Relaxed structures: I4/mcm KInTe2(110) on P63/mmc MoTe2(0001)

1 cell of KInTe2(110) on 4 of MoTe2(0001), with [1-11] along [11-20]; the film is strained by +0.8% and −3.3% in the plane and +0.9% along its normal. The learned potential PET-MAD placed the film on the substrate, for up to three pairs of terminations. DFT then relaxed up to 6 Å on each side of the interface, with the rest of the substrate held and the rest of the film rigid, and the same atoms of each slab alone.

The interface (8 In, 8 K, 16 Mo and 48 Te atoms), relaxed in r2SCAN+rVV10:
80
Lattice="7.0916 0 0 -3.5458 6.1415 0 0 0 64.8" pbc="T T F"
Te 1.768 1.024 6.553
Te 5.314 1.024 6.553
Te -0.005 4.094 6.553
Te 3.541 4.094 6.553
Mo -0.007 2.048 8.342
Mo 3.539 2.048 8.342
Mo -1.78 5.119 8.342
Mo 1.766 5.119 8.342
Te 1.767 1.024 10.136
Te 5.313 1.024 10.136
Te -0.006 4.094 10.136
Te 3.54 4.094 10.136
Te 0 2.047 13.614
Te 3.546 2.047 13.614
Te -1.773 5.118 13.614
Te 1.773 5.118 13.614
Mo 1.773 1.024 15.409
Mo 5.319 1.024 15.409
Mo 0 4.094 15.409
Mo 3.546 4.094 15.409
Te 0 2.047 17.204
Te 3.546 2.047 17.204
Te -1.773 5.118 17.204
Te 1.773 5.118 17.204
Te 1.773 1.024 20.733
Te 5.319 1.024 20.733
Te 0 4.094 20.733
Te 3.546 4.094 20.733
Mo 0 2.047 22.529
Mo 3.546 2.047 22.529
Mo -1.773 5.118 22.529
Mo 1.773 5.118 22.529
Te 1.773 1.024 24.324
Te 5.319 1.024 24.324
Te 0 4.094 24.324
Te 3.546 4.094 24.324
Te -0.002 2.06 27.799
Te 3.546 2.054 27.801
Te -1.77 5.122 27.804
Te 1.767 5.124 27.806
Mo 1.765 1.034 29.591
Mo 5.325 1.036 29.595
Mo -0.003 4.095 29.61
Mo 3.545 4.102 29.591
Te 0.001 2.048 31.404
Te 3.543 2.048 31.381
Te -1.778 5.133 31.387
Te 1.773 5.133 31.382
K 3.454 4.063 34.431
Te -0.102 4.038 34.917
In 0.781 2.515 37.137
In -0.964 5.584 37.132
Te 3.561 2.058 37.157
Te 3.346 6.041 37.162
Te -0.092 4.052 39.322
K 5.227 0.981 40.2
K 3.453 4.051 40.207
Te 1.678 0.98 41.088
In 0.804 2.522 43.277
Te 5.115 2.947 43.279
Te 1.793 5.156 43.277
In -0.986 5.586 43.28
Te 1.676 0.982 45.469
K 3.454 4.052 46.348
K 5.226 0.981 46.355
Te -0.095 4.05 47.237
Te 3.566 2.086 49.425
In 0.787 2.515 49.428
In -0.969 5.592 49.426
Te 3.342 6.018 49.427
Te -0.097 4.052 51.617
K 5.227 0.981 52.496
K 3.453 4.051 52.504
Te 1.678 0.979 53.394
Te 5.121 2.97 55.541
Te 1.782 5.132 55.544
In 0.813 2.513 55.583
In -1.001 5.589 55.583
Te 1.669 0.976 57.809
K 5.213 0.986 58.27

The strained slab of I4/mcm KInTe2(110) alone (8 In, 8 K and 16 Te atoms), relaxed in r2SCAN+rVV10:
32
Lattice="7.0916 0 0 -3.5458 6.1415 0 0 0 38.4" pbc="T T F"
K 3.441 4.059 7.282
Te -0.104 4.049 7.743
Te 3.556 2.064 10.008
In 0.772 2.522 9.969
In -0.959 5.587 9.97
Te 3.349 6.045 10.01
Te -0.094 4.053 12.159
K 5.228 0.985 13.048
K 3.454 4.055 13.055
Te 1.679 0.983 13.936
In 0.805 2.525 16.125
Te 5.115 2.951 16.127
Te 1.794 5.16 16.125
In -0.985 5.59 16.128
Te 1.677 0.985 18.317
K 5.227 0.984 19.203
K 3.455 4.056 19.196
Te -0.094 4.054 20.085
Te 3.567 2.089 22.273
In 0.788 2.519 22.276
In -0.968 5.596 22.274
Te 3.343 6.022 22.275
Te -0.096 4.056 24.465
K 5.228 0.985 25.344
K 3.454 4.055 25.352
Te 1.679 0.982 26.242
In 0.814 2.517 28.43
Te 5.122 2.974 28.389
Te 1.783 5.135 28.392
In -1 5.593 28.431
Te 1.669 0.979 30.657
K 5.214 0.989 31.117
